Relaxed surfaces of Ga3RbO6Cu2 (R-3m)

Miller indices refer to the conventional cell with roughly a = 3.0 Å, c = 53.1 Å. A slab's termination, or an adsorbate's site, needn't be the most stable one. Unless it was free, the lattice is the bulk crystal's, which may come from another functional.

A (0001) slab (4 Cu, 6 Ga, 12 O and 2 Rb atoms), relaxed in r2SCAN:
24
Lattice="3.0185 0 0 0 5.2282 0 0 0 33.5899" pbc="T T F"
Rb 0 5.2 8.155
O 1.509 0.864 10.099
O 0 3.496 10.123
Ga 0 1.761 11.076
Ga 1.509 4.342 11.135
O 0 0.012 12.129
O 1.509 2.602 12.13
Cu 0 0.018 13.956
Cu 1.509 2.596 13.957
O 0 0.001 15.805
O 1.509 2.613 15.806
Ga 1.509 0.871 16.795
Ga 0 3.485 16.795
O 0 1.742 17.785
O 1.509 4.358 17.784
Cu 0 1.724 19.634
Cu 1.509 4.375 19.633
O 0 1.731 21.461
O 1.509 4.369 21.46
Ga 1.509 2.629 22.455
Ga 0 5.21 22.514
O 1.509 0.879 23.491
O 0 3.475 23.467
Rb 0 1.771 25.435

A (01-18) slab (10 Cu, 15 Ga, 30 O and 5 Rb atoms), relaxed in r2SCAN:
60
Lattice="3.0185 0 0 0 19.0139 0 0 0 27.4428" pbc="T T F"
Rb 1.509 4.798 7.961
O 0 9.462 8.119
O 0 15.399 8.525
Ga 1.509 8.412 8.651
O 0 2.359 8.767
O 0 6.997 8.843
Cu 0 11.188 8.792
Ga 1.509 14.365 9.051
Cu 0 17.136 9.175
O 0 12.98 9.322
Ga 1.509 1.271 9.359
O 0 18.936 9.664
O 1.509 8.526 10.557
Ga 0 7.254 10.904
Rb 0 3.868 11.036
O 1.509 14.487 10.969
Cu 1.509 10.264 11.17
O 1.509 1.491 11.29
O 1.509 6.031 11.301
Ga 0 13.226 11.328
Cu 1.509 16.24 11.562
Ga 0 0.195 11.705
O 1.509 12.007 11.759
O 1.509 17.99 12.132
O 0 7.581 12.889
Ga 1.509 6.343 13.317
O 0 13.545 13.295
Cu 0 9.322 13.516
O 0 0.516 13.708
Rb 1.509 2.798 13.721
O 0 5.08 13.735
Ga 1.509 12.305 13.721
Cu 0 15.289 13.927
O 0 11.065 14.148
Ga 1.509 18.267 14.126
O 0 17.029 14.554
O 1.509 6.621 15.31
Ga 0 5.401 15.738
O 1.509 12.603 15.684
Cu 1.509 8.371 15.881
Ga 0 11.384 16.115
O 1.509 18.579 16.142
O 1.509 4.106 16.153
Cu 1.509 14.346 16.273
Rb 0 1.728 16.407
O 1.509 10.123 16.473
Ga 0 17.356 16.539
O 1.509 16.084 16.886
O 0 5.674 17.779
Ga 1.509 4.326 18.083
O 0 11.631 18.121
Cu 0 7.474 18.268
Ga 1.509 10.245 18.392
O 0 17.613 18.6
O 0 3.238 18.676
Cu 0 13.422 18.651
Ga 1.509 16.198 18.792
O 0 9.211 18.918
O 0 15.148 19.324
Rb 1.509 0.799 19.482

A (01-15) slab (20 Cu, 30 Ga, 60 O and 10 Rb atoms), relaxed in r2SCAN:
120
Lattice="6.037 0 0 1.5093 18.2185 0 0 0 28.5913" pbc="T T F"
Rb 5.185 1.968 6.917
O 5.736 4.691 8.149
Rb 3.098 7.715 8.081
O 2.675 5.068 8.308
O 1.534 17.375 8.65
O 4.548 17.412 8.673
O 1.543 11.609 8.959
O 4.565 11.606 8.958
Ga 1.282 4.026 9.063
Ga 4.185 4.244 9.058
Cu 2.965 0.959 9.225
Ga 3.043 16.444 9.385
Ga 6.052 16.463 9.393
Cu 0.14 0.821 9.478
O 2.964 2.774 9.49
Cu 1.523 13.36 9.483
Cu 4.561 13.361 9.47
O 6.08 2.623 9.67
Ga 6.077 10.63 9.667
Ga 3.057 10.665 9.693
Rb 6.133 7.018 9.848
O 4.543 15.173 9.849
O 1.519 15.167 9.872
O 1.576 9.31 10.018
O 4.566 9.305 10.021
O 1.383 4.556 10.891
O 4.422 4.577 10.881
O 3.034 16.873 11.262
O 6.044 16.88 11.265
Ga 5.961 3.35 11.508
Ga 2.934 3.406 11.53
O 6.082 10.97 11.544
O 3.064 10.981 11.563
Cu 4.489 0.45 11.726
Cu 1.521 0.437 11.75
Ga 1.517 15.685 11.818
Ga 4.537 15.686 11.82
Ga 1.558 9.726 12.042
Ga 4.571 9.723 12.04
Cu 3.045 12.749 12.018
Cu 6.06 12.743 12
O 1.479 2.221 12.146
O 4.449 2.235 12.114
O 3.026 14.545 12.398
O 6.041 14.541 12.394
O 3.063 8.591 12.617
O 6.082 8.569 12.58
Rb 1.551 6.335 12.819
Rb 4.542 6.341 12.828
O 2.968 4.017 13.432
O 5.978 3.994 13.418
O 1.51 16.269 13.712
O 4.531 16.27 13.715
Ga 1.458 2.823 14.044
Ga 4.476 2.83 14.04
O 1.544 10.323 13.964
O 4.585 10.326 13.967
Cu 4.517 18.074 14.176
Cu 7.515 18.072 14.177
Ga 3.019 15.093 14.296
Ga 6.037 15.093 14.296
Cu 1.52 12.111 14.415
Cu 4.559 12.114 14.414
Ga 3.069 9.144 14.547
O 2.984 1.644 14.627
O 5.98 1.641 14.624
Ga 6.088 9.137 14.551
O 1.506 13.915 14.876
O 4.527 13.916 14.879
O 1.56 7.95 15.159
O 4.587 7.973 15.173
Rb 2.976 5.632 15.773
Rb 6.023 5.626 15.763
O 1.465 3.376 15.975
O 4.482 3.398 16.011
O 3.011 15.641 16.194
O 6.033 15.645 16.197
O 3.049 9.746 16.445
Ga 2.97 2.241 16.549
O 6.116 9.732 16.477
Ga 5.994 2.244 16.551
Cu 2.992 17.437 16.574
Cu 6.014 17.443 16.591
Cu 3.007 11.53 16.841
Ga 1.5 14.5 16.771
Ga 4.52 14.5 16.773
Cu 6.075 11.517 16.865
O 1.464 0.986 17.028
O 4.483 0.997 17.047
Ga 1.594 8.561 17.062
Ga 4.603 8.617 17.083
O 3.004 13.313 17.329
O 6.03 13.306 17.326
O 3.144 7.411 17.701
O 6.143 7.39 17.71
O 2.951 2.657 18.573
O 5.999 2.662 18.57
Rb 4.432 4.949 18.743
O 1.494 15.013 18.742
O 4.518 15.018 18.719
Ga 1.47 1.302 18.899
Ga 4.488 1.337 18.925
O 4.485 9.344 18.922
O 1.564 9.193 19.101
Cu 4.388 11.146 19.114
Cu 1.476 16.825 19.121
Cu 4.514 16.825 19.108
Ga 2.994 13.742 19.206
Ga 6.022 13.723 19.199
Cu 1.562 11.008 19.366
Ga 6.379 7.723 19.533
Ga 3.246 7.941 19.528
O 2.985 0.358 19.632
O 5.999 0.361 19.633
O 1.489 12.774 19.918
O 4.503 12.81 19.941
O 1.853 6.899 20.283
O 4.829 7.276 20.442
Rb 1.43 4.252 20.511
Rb 5.38 9.999 21.675
